Relaxed structures from a DFT study of C2 adsorbed on Co(0001)

They can include metastable forms and reference structures, such as a clean host or a free molecule. Learned potentials proposed many of the starting structures, and made any amorphous part.

A slab (C2Co64, net moment 103.7 μB), relaxed in rev-vdW-DF2 with the first 32 atoms held:
66
Lattice="9.913 0 0 -4.9565 8.5849 0 0 0 20" pbc="T T F"
Co 0 1.431 6
Co 2.478 1.431 6
Co 4.957 1.431 6
Co 7.435 1.431 6
Co -1.239 3.577 6
Co 1.239 3.577 6
Co 3.717 3.577 6
Co 6.196 3.577 6
Co -2.478 5.723 6
Co 0 5.723 6
Co 2.478 5.723 6
Co 4.957 5.723 6
Co -3.717 7.87 6
Co -1.239 7.87 6
Co 1.239 7.87 6
Co 3.717 7.87 6
Co 1.239 0.715 8.001
Co 3.717 0.715 8.001
Co 6.196 0.715 8.001
Co 8.674 0.715 8.001
Co 0 2.862 8.001
Co 2.478 2.862 8.001
Co 4.957 2.862 8.001
Co 7.435 2.862 8.001
Co -1.239 5.008 8.001
Co 1.239 5.008 8.001
Co 3.717 5.008 8.001
Co 6.196 5.008 8.001
Co -2.478 7.154 8.001
Co 0 7.154 8.001
Co 2.478 7.154 8.001
Co 4.957 7.154 8.001
Co 0.013 1.428 10.038
Co 4.953 1.424 10.045
Co -1.244 3.567 10.046
Co 1.236 3.57 10.041
Co 3.703 3.577 10.012
Co -2.469 5.725 10.036
Co -0.003 5.714 10.039
Co 2.481 5.718 10.032
Co 4.964 5.718 10.028
Co 1.238 7.847 10.009
Co -3.708 7.868 10.04
Co 3.723 7.867 10.028
Co 2.496 1.424 10.052
Co 7.445 1.442 10.058
Co 6.216 3.569 10.058
Co -1.23 7.883 10.053
Co 6.276 0.61 11.972
Co 1.256 0.713 11.98
Co 8.715 0.702 11.977
Co -0.009 2.851 11.984
Co 2.45 2.872 11.974
Co 4.915 2.98 11.974
Co -1.251 4.996 11.979
Co 1.237 5.003 11.976
Co 3.713 5.021 11.96
Co 6.209 5.044 11.976
Co -0.001 7.119 11.973
Co 2.494 7.136 11.959
Co -2.464 7.164 11.977
Co 4.966 7.154 11.971
Co 3.713 0.712 12.111
Co 7.432 2.853 12.137
C 4.989 1.452 13.266
C 6.156 2.111 13.299
